Relaxed point defects in AlBO3 (Cc)

Each is one defect in a periodic cell, named by the atoms that it adds and removes. Nearby atoms may have rearranged, and its site needn't be the most stable one. Unless it was free, the lattice is the bulk crystal's, which may come from another functional.

One O vacancy (Al16B16O47), relaxed in r2SCAN:
79
Lattice="8.523 0 5.4113 17.1449 0 -0.011 17.1943 9.8293 -5.4278" pbc="T T T"
O 19.201 9.146 -4.972
O 27.777 9.208 -4.946
B 28.837 8.261 -4.551
O 21.477 8.709 -4.382
O 30.05 8.767 -4.36
O 24.188 9.468 -4.419
Al 31.728 8.511 -4.076
Al 23.082 8.226 -4.044
O 19.193 5.496 -2.251
O 27.769 5.496 -2.263
O 23.48 7.945 -2.301
O 32.073 8.002 -2.312
B 28.824 6.448 -1.879
B 24.512 8.89 -1.867
B 15.947 3.993 -1.82
B 24.493 4.022 -1.838
O 15.638 5.29 -1.757
O 24.157 5.309 -1.761
B 20.224 6.456 -1.832
O 19.878 7.745 -1.774
O 28.488 7.737 -1.777
B 33.081 8.93 -1.818
O 30.051 5.963 -1.697
O 25.75 8.423 -1.694
O 8.571 3.536 -1.609
O 17.165 3.491 -1.616
O 21.442 5.981 -1.576
O 34.298 8.437 -1.593
Al 31.646 6.5 -1.375
Al 10.183 4.019 -1.295
Al 18.763 4.019 -1.302
Al 23.045 6.512 -1.287
Al 27.348 8.916 -1.321
Al 35.905 8.923 -1.277
O 19.14 4.324 0.444
O 27.732 4.272 0.447
O 32.033 6.757 0.394
O 23.534 6.955 0.409
O 14.792 1.745 0.524
O 6.33 1.893 0.499
B 33.046 5.776 0.823
B 28.781 8.209 0.832
B 7.35 0.922 0.909
O 11.313 2.03 0.927
O 19.529 2.031 0.884
B 11.635 3.324 0.864
B 20.05 3.261 0.878
O 15.552 4.485 0.93
B 24.431 5.888 0.868
O 28.456 6.917 0.928
B 15.62 0.559 0.971
O 23.914 4.656 0.956
O 19.872 6.972 0.953
O 8.578 1.389 1.134
O 12.848 3.822 1.093
O 25.702 6.221 1.1
O 34.265 6.258 1.068
O 16.904 0.832 1.157
O 21.302 3.6 1.158
Al 18.589 0.728 1.429
Al 10.179 0.866 1.432
Al 14.442 3.283 1.427
Al 18.73 5.792 1.412
Al 27.312 5.751 1.408
Al 22.955 3.341 1.46
O 10.584 0.584 3.182
O 19.105 0.558 3.162
O 23.419 3.039 3.201
O 14.839 3.054 3.187
B 20.148 1.528 3.535
B 11.608 1.548 3.602
O 19.799 2.812 3.621
O 28.418 2.841 3.624
O 15.55 0.389 3.723
O 21.382 1.06 3.729
O 6.95 0.322 3.795
O 12.823 1.071 3.868
Al 22.971 1.549 4.158
Al 14.425 1.591 4.171
